Relaxed structures: R-3m RbHoO2(10-14) on F-43m ZnS(110)

3 cells of RbHoO2(10-14) on 4 of ZnS(110), with [20-2-1] along [1-10]; the film is strained by +3.9% and −0.1% in the plane and −0.7% along its normal. The learned potential PET-MAD placed the film on the substrate, for up to three pairs of terminations. DFT then relaxed up to 6 Å on each side of the interface, with the rest of the substrate held and the rest of the film rigid, and the same atoms of each slab alone.

The interface (24 Ho, 48 O, 24 Rb, 40 S and 40 Zn atoms), relaxed in r2SCAN+rVV10:
176
Lattice="7.595 0 0 0 10.7409 0 0 0 51.2" pbc="T T F"
S 3.796 4.121 6.511
S 7.593 4.121 6.511
S 3.796 9.491 6.511
S 7.593 9.491 6.511
Zn 1.896 3.067 7.076
Zn 5.693 3.067 7.076
Zn 1.896 8.438 7.076
Zn 5.693 8.438 7.076
Zn 0.002 5.366 8.451
Zn 3.799 5.366 8.451
Zn 0.002 10.737 8.451
Zn 3.799 10.737 8.451
S 1.9 1.343 8.553
S 5.697 1.343 8.553
S 1.9 6.714 8.553
S 5.697 6.714 8.553
S 0.001 4.047 10.41
S 3.799 4.047 10.41
S 0.001 9.418 10.41
S 3.799 9.418 10.41
Zn 1.9 2.696 10.459
Zn 5.697 2.696 10.459
Zn 1.9 8.066 10.459
Zn 5.697 8.066 10.459
Zn 0 0 12.329
Zn 3.798 0 12.329
S 1.899 1.343 12.329
S 5.696 1.343 12.329
Zn 0 5.37 12.329
Zn 3.798 5.37 12.329
S 1.899 6.713 12.329
S 5.696 6.713 12.329
Zn 1.899 2.685 14.228
Zn 5.696 2.685 14.228
S 0 4.028 14.228
S 3.798 4.028 14.228
Zn 1.899 8.056 14.228
Zn 5.696 8.056 14.228
S 0 9.398 14.228
S 3.798 9.398 14.228
Zn 0 0 16.127
Zn 3.798 0 16.127
S 1.899 1.343 16.127
S 5.696 1.343 16.127
Zn 0 5.37 16.127
Zn 3.798 5.37 16.127
S 1.899 6.713 16.127
S 5.696 6.713 16.127
Zn 1.899 2.685 18.026
Zn 5.696 2.685 18.026
S 0 4.028 18.026
S 3.798 4.028 18.026
Zn 1.899 8.056 18.026
Zn 5.696 8.056 18.026
S 0 9.398 18.026
S 3.798 9.398 18.026
Zn 3.798 0.019 19.937
Zn 0.001 0.075 19.856
S 5.678 1.39 19.931
Zn 0.002 5.325 19.923
S 5.684 6.645 19.87
S 1.903 6.667 19.907
S 1.919 1.387 19.957
Zn 3.787 5.287 20.024
Zn 1.951 8.11 21.716
Zn 5.647 8.068 21.684
S 7.587 9.36 21.657
S 0.012 3.914 21.837
S 3.811 9.422 21.844
Zn 5.559 2.676 21.892
Zn 2.023 2.645 21.955
S 3.774 4.142 22.092
Zn 0.058 5.76 23.096
Zn 7.584 0.288 23.168
S 5.757 6.811 23.59
S 5.624 1.232 23.682
S 1.806 6.984 23.72
S 1.928 1.208 23.785
Zn 3.806 10.407 24.008
Zn 3.766 5.826 24.088
Rb 6.127 3.915 25.754
O 3.642 9.668 25.802
O 3.712 5.783 26.035
Rb 6.251 7.82 26.385
Ho 2.241 7.766 26.49
Rb 6.22 0.564 26.56
Ho 2.316 0.712 26.59
O 3.698 2.4 26.586
Ho 2.308 4.093 26.662
O 0.894 5.997 26.833
O 0.896 9.507 26.829
O 0.825 2.397 26.867
O 2.355 7.763 28.689
O 2.278 0.57 28.798
O 2.272 4.194 28.809
Rb 4.699 5.887 28.862
Ho 0.779 5.96 29.041
Rb 4.65 9.532 29.029
Ho 0.762 2.385 29.084
Rb 4.643 2.413 29.069
Ho 0.828 9.541 29.057
O 6.947 0.574 29.324
O 6.952 4.177 29.334
O 6.951 7.761 29.309
O 0.754 2.394 31.33
O 0.754 5.974 31.33
O 0.754 9.555 31.33
Rb 3.065 0.578 31.582
Ho 6.864 0.581 31.581
Rb 3.065 4.159 31.582
Ho 6.864 4.161 31.581
Rb 3.065 7.739 31.582
Ho 6.864 7.742 31.581
O 5.375 2.346 31.832
O 5.375 5.926 31.832
O 5.375 9.507 31.832
O 6.788 0.604 33.855
O 6.788 4.184 33.855
O 6.788 7.764 33.855
Rb 1.504 2.369 34.107
Ho 5.303 2.371 34.105
Rb 1.504 5.949 34.107
Ho 5.303 5.952 34.105
Rb 1.504 9.529 34.107
Ho 5.303 9.532 34.105
O 3.814 0.556 34.356
O 3.814 4.136 34.356
O 3.814 7.717 34.356
O 5.226 2.394 36.379
O 5.226 5.974 36.379
O 5.226 9.555 36.379
Ho 3.742 0.581 36.63
Rb 7.537 0.578 36.631
Ho 3.742 4.161 36.63
Rb 7.537 4.159 36.631
Ho 3.742 7.742 36.63
Rb 7.537 7.739 36.631
O 2.253 2.346 36.881
O 2.253 5.926 36.881
O 2.253 9.507 36.881
O 3.665 0.604 38.903
O 3.665 4.184 38.903
O 3.665 7.764 38.903
Ho 2.18 2.371 39.154
Rb 5.976 2.369 39.155
Rb 5.976 5.949 39.155
Ho 2.18 5.952 39.154
Ho 2.18 9.532 39.154
Rb 5.976 9.529 39.155
O 0.691 0.556 39.405
O 0.691 4.136 39.405
O 0.691 7.717 39.405
O 2.106 2.359 41.448
O 2.106 5.939 41.448
O 2.106 9.52 41.448
Ho 0.672 0.57 41.725
Rb 4.356 0.572 41.723
Ho 0.672 4.151 41.725
Rb 4.356 4.152 41.723
Ho 0.672 7.731 41.725
Rb 4.356 7.732 41.723
O 6.737 2.361 41.935
O 6.737 5.941 41.935
O 6.737 9.521 41.935
O 0.52 0.573 43.984
O 0.52 4.154 43.984
O 0.52 7.734 43.984
Ho 6.554 2.36 44.092
Ho 6.554 5.94 44.092
Ho 6.554 9.52 44.092
O 5.196 0.575 44.347
O 5.196 4.155 44.347
O 5.196 7.735 44.347
Rb 2.798 2.362 44.62
Rb 2.798 5.942 44.62
Rb 2.798 9.523 44.62

The strained slab of R-3m RbHoO2(10-14) alone (24 Ho, 48 O and 24 Rb atoms), relaxed in r2SCAN+rVV10:
96
Lattice="7.595 0 0 0 10.7409 0 0 0 32" pbc="T T F"
Rb 6.245 0.572 6.868
Rb 6.245 4.153 6.864
Rb 6.244 7.734 6.863
O 3.799 2.364 7.097
O 3.799 5.944 7.097
O 3.799 9.525 7.098
Ho 2.459 0.574 7.346
Ho 2.459 4.154 7.346
Ho 2.459 7.735 7.346
O 0.919 2.364 7.439
O 0.919 5.945 7.439
O 0.919 9.525 7.439
O 2.281 0.574 9.472
O 2.28 4.155 9.472
O 2.28 7.735 9.472
Ho 0.768 2.364 9.684
Rb 4.672 2.362 9.696
Ho 0.767 5.944 9.684
Rb 4.671 5.942 9.697
Ho 0.768 9.524 9.684
Rb 4.671 9.522 9.697
O 6.938 0.574 9.936
O 6.938 4.154 9.936
O 6.938 7.734 9.936
O 0.747 2.378 11.964
O 0.747 5.958 11.964
O 0.747 9.539 11.964
Rb 3.058 0.562 12.217
Ho 6.857 0.565 12.215
Rb 3.058 4.143 12.217
Ho 6.857 4.145 12.215
Rb 3.058 7.723 12.217
Ho 6.857 7.725 12.215
O 5.368 2.33 12.466
O 5.368 5.91 12.466
O 5.368 9.491 12.466
O 6.78 0.588 14.489
O 6.78 4.168 14.489
O 6.78 7.748 14.489
Rb 1.496 2.353 14.741
Ho 5.296 2.355 14.739
Rb 1.496 5.933 14.741
Ho 5.296 5.935 14.739
Rb 1.496 9.513 14.741
Ho 5.296 9.516 14.739
O 3.807 0.54 14.991
O 3.807 4.12 14.991
O 3.807 7.701 14.991
O 5.219 2.378 17.013
O 5.219 5.958 17.013
O 5.219 9.539 17.013
Ho 3.734 0.565 17.264
Rb 7.53 0.562 17.265
Ho 3.734 4.145 17.264
Rb 7.53 4.143 17.265
Ho 3.734 7.725 17.264
Rb 7.53 7.723 17.265
O 2.245 2.33 17.515
O 2.245 5.91 17.515
O 2.245 9.491 17.515
O 3.658 0.588 19.538
O 3.658 4.168 19.538
O 3.658 7.748 19.538
Ho 2.173 2.355 19.788
Rb 5.969 2.353 19.79
Ho 2.173 5.935 19.788
Rb 5.969 5.933 19.79
Ho 2.173 9.516 19.788
Rb 5.969 9.513 19.79
O 0.684 0.54 20.039
O 0.684 4.12 20.039
O 0.684 7.701 20.039
O 2.098 2.343 22.082
O 2.098 5.923 22.082
O 2.098 9.504 22.082
Ho 0.664 0.554 22.36
Rb 4.349 0.556 22.357
Ho 0.664 4.135 22.36
Rb 4.349 4.136 22.357
Ho 0.664 7.715 22.36
Rb 4.349 7.716 22.357
O 6.73 2.344 22.569
O 6.73 5.925 22.569
O 6.73 9.505 22.569
O 0.513 0.557 24.618
O 0.513 4.138 24.618
O 0.513 7.718 24.618
Ho 6.547 2.344 24.726
Ho 6.547 5.924 24.726
Ho 6.547 9.504 24.726
O 5.188 0.558 24.982
O 5.188 4.139 24.982
O 5.188 7.719 24.982
Rb 2.79 2.346 25.255
Rb 2.79 5.926 25.255
Rb 2.79 9.507 25.255
